Relaxed structures: I41/amd Sn(100) on I4/m Zr5Te4(110)

8 cells of Sn(100) on 5 of Zr5Te4(110), with [001] along [1-15]; the film is strained by +2.9% and −3.4% in the plane and +0.2% along its normal. The learned potential PET-MAD placed the film on the substrate, for up to three pairs of terminations. DFT then relaxed up to 6 Å on each side of the interface, with the rest of the substrate held and the rest of the film rigid, and the same atoms of each slab alone.

The interface (Sn64Te40Zr50), relaxed in r2SCAN+rVV10:
154
Lattice="-9.674 -7.6397 0 9.674 -7.6397 0 0 0 38.4" pbc="T T F"
Te -0.001 -13.599 7.178
Te -5.806 -5.959 7.178
Te -1.936 -5.959 7.178
Te 1.933 -5.959 7.178
Te 5.803 -5.959 7.178
Zr -7.741 -8.093 7.533
Zr -3.872 -8.093 7.533
Zr -0.002 -8.093 7.533
Zr 3.867 -8.093 7.533
Zr 7.737 -8.093 7.533
Te -5.805 -10.215 7.959
Te -1.936 -10.215 7.959
Te 1.934 -10.215 7.959
Te 5.804 -10.215 7.959
Te -0.001 -2.575 7.959
Zr -1.934 -12.844 9.262
Zr 1.936 -12.844 9.262
Zr -3.869 -5.205 9.262
Zr 0.001 -5.205 9.262
Zr 3.87 -5.205 9.262
Zr -5.805 -7.651 9.782
Zr -1.935 -7.651 9.782
Zr 1.934 -7.651 9.782
Zr 5.804 -7.651 9.782
Zr 0 -0.012 9.782
Zr -3.868 -10.102 10.185
Zr 0.002 -10.102 10.185
Zr 3.871 -10.102 10.185
Zr -1.933 -2.463 10.185
Zr 1.937 -2.463 10.185
Te 0 -12.735 11.489
Te -5.804 -5.096 11.489
Te -1.935 -5.095 11.489
Te 1.935 -5.096 11.489
Te 5.804 -5.096 11.489
Zr -7.739 -7.193 12.2
Zr -3.87 -7.193 12.2
Zr 0 -7.193 12.2
Zr 3.87 -7.193 12.2
Zr 7.739 -7.193 12.2
Te -5.804 -9.396 12.278
Te -1.935 -9.396 12.278
Te 1.935 -9.396 12.278
Te 5.804 -9.396 12.278
Te 0 -1.756 12.278
Te -1.935 -13.523 14.829
Te 1.935 -13.523 14.829
Te -3.87 -5.884 14.829
Te 0 -5.884 14.829
Te 3.87 -5.884 14.829
Zr -5.804 -8.086 14.906
Zr -1.935 -8.086 14.906
Zr 1.935 -8.086 14.906
Zr 5.804 -8.086 14.906
Zr 0 -0.447 14.906
Te -3.902 -10.174 15.595
Te -0.004 -10.186 15.59
Te 3.892 -10.2 15.591
Te -1.924 -2.547 15.613
Te 1.929 -2.535 15.614
Zr 0.028 -12.825 16.92
Zr 1.936 -5.179 16.93
Zr 5.783 -5.171 16.899
Zr -5.792 -5.205 16.964
Zr -1.926 -5.189 16.956
Zr -7.756 -7.618 17.396
Zr -3.871 -7.625 17.39
Zr -0.011 -7.636 17.378
Zr 3.876 -7.642 17.361
Zr 7.765 -7.629 17.38
Zr 1.954 -10.154 17.751
Zr -5.828 -10.07 17.81
Zr -1.969 -10.088 17.75
Zr 5.816 -10.148 17.801
Zr 0.002 -2.468 17.812
Te -1.947 -12.7 19.051
Te 3.862 -5.105 19.114
Te 1.936 -12.766 19.153
Te -3.831 -5.158 19.177
Te 0.013 -5.121 19.151
Te -0.003 -9.481 19.776
Te 3.883 -9.386 19.827
Te -3.88 -9.313 19.861
Zr 1.896 -7.221 19.889
Zr 5.828 -7.152 19.852
Te -1.922 -1.708 19.87
Te 1.908 -1.643 19.894
Zr -0.094 -14.689 20.143
Zr -1.797 -7.193 20.193
Zr -5.804 -7.076 20.295
Sn 7.354 -6.155 22.384
Sn 2.881 -5.709 22.414
Sn -5.664 -4.702 22.405
Sn -1.315 -4.986 22.508
Sn -0.011 -11.823 22.585
Sn 0.423 -7.501 22.594
Sn -3.65 -6.964 22.635
Sn -7.931 -6.687 22.601
Sn -4.37 -11.532 22.837
Sn -1.955 -9.493 22.835
Sn 4.936 -7.944 22.78
Sn 2.367 -9.85 22.913
Sn -5.927 -8.975 22.88
Sn 1.221 -3.277 22.931
Sn -0.617 -0.99 22.91
Sn -3.298 -2.894 22.976
Sn -1.323 -12.886 25.324
Sn 1.947 -6.457 25.311
Sn -6.5 -5.486 25.289
Sn -2.559 -6.152 25.364
Sn -0.513 -8.367 25.522
Sn -8.915 -7.403 25.511
Sn 5.933 -7.128 25.508
Sn 1.079 -10.974 25.601
Sn -4.976 -8.074 25.62
Sn 4.356 -4.583 25.642
Sn -0.135 -4.299 25.591
Sn -2.927 -10.326 25.662
Sn 3.486 -9.022 25.721
Sn -4.15 -3.612 25.731
Sn 2.303 -2.377 25.72
Sn -1.71 -1.712 25.7
Sn 0.085 -11.748 28.525
Sn -4.399 -11.464 28.526
Sn 2.503 -9.838 28.525
Sn -1.98 -9.554 28.526
Sn -5.961 -8.883 28.525
Sn 4.922 -7.928 28.525
Sn 0.438 -7.644 28.526
Sn -3.543 -6.973 28.525
Sn -8.027 -6.689 28.526
Sn 7.34 -6.018 28.525
Sn 2.857 -5.734 28.526
Sn -1.124 -5.063 28.525
Sn -5.608 -4.779 28.526
Sn 1.294 -3.153 28.525
Sn -3.19 -2.869 28.526
Sn -0.771 -0.96 28.526
Sn -1.294 -12.834 31.302
Sn 1.124 -10.924 31.302
Sn -3.016 -10.375 31.305
Sn 3.543 -9.014 31.302
Sn -0.598 -8.465 31.305
Sn -4.922 -8.059 31.302
Sn -9.062 -7.51 31.305
Sn 5.961 -7.104 31.302
Sn 1.821 -6.555 31.305
Sn -2.503 -6.149 31.302
Sn -6.644 -5.6 31.305
Sn 4.239 -4.645 31.305
Sn -0.085 -4.239 31.302
Sn -4.225 -3.69 31.305
Sn 2.334 -2.329 31.302
Sn -1.807 -1.78 31.305

The strained slab of I41/amd Sn(100) alone (Sn64), relaxed in r2SCAN+rVV10:
64
Lattice="-9.674 -7.6397 0 9.674 -7.6397 0 0 0 21.6" pbc="T T F"
Sn -0.018 -11.817 6.559
Sn -4.263 -11.351 6.564
Sn 2.401 -9.907 6.56
Sn -1.844 -9.441 6.565
Sn -6.064 -8.952 6.558
Sn 4.819 -7.997 6.559
Sn 0.575 -7.531 6.564
Sn -3.646 -7.043 6.559
Sn -7.89 -6.577 6.563
Sn 7.238 -6.087 6.558
Sn 2.993 -5.621 6.563
Sn -1.228 -5.132 6.56
Sn -5.472 -4.667 6.564
Sn 1.191 -3.222 6.559
Sn -3.054 -2.756 6.564
Sn -0.635 -0.846 6.564
Sn -1.295 -12.825 9.336
Sn 1.123 -10.916 9.337
Sn -2.997 -10.351 9.341
Sn 3.541 -9.005 9.337
Sn -0.579 -8.441 9.341
Sn -4.923 -8.051 9.335
Sn -9.044 -7.486 9.339
Sn 5.96 -7.095 9.336
Sn 1.839 -6.53 9.339
Sn -2.505 -6.141 9.336
Sn -6.625 -5.576 9.339
Sn 4.258 -4.62 9.34
Sn -0.087 -4.23 9.337
Sn -4.207 -3.666 9.34
Sn 2.332 -2.321 9.336
Sn -1.788 -1.756 9.34
Sn 0.089 -11.733 12.285
Sn -4.394 -11.449 12.286
Sn 2.508 -9.823 12.285
Sn -1.976 -9.539 12.286
Sn -5.957 -8.868 12.285
Sn 4.926 -7.913 12.285
Sn 0.443 -7.629 12.286
Sn -3.538 -6.958 12.285
Sn -8.022 -6.674 12.286
Sn 7.345 -6.003 12.285
Sn 2.861 -5.719 12.286
Sn -1.12 -5.048 12.285
Sn -5.604 -4.764 12.286
Sn 1.299 -3.138 12.285
Sn -3.185 -2.854 12.286
Sn -0.766 -0.944 12.286
Sn -1.289 -12.819 15.062
Sn 1.129 -10.909 15.062
Sn -3.012 -10.359 15.065
Sn 3.548 -8.999 15.062
Sn -0.593 -8.45 15.065
Sn -4.917 -8.044 15.062
Sn -9.058 -7.495 15.065
Sn 5.966 -7.089 15.062
Sn 1.825 -6.54 15.065
Sn -2.499 -6.134 15.062
Sn -6.639 -5.585 15.065
Sn 4.244 -4.63 15.065
Sn -0.08 -4.224 15.062
Sn -4.221 -3.675 15.065
Sn 2.338 -2.314 15.062
Sn -1.802 -1.765 15.065
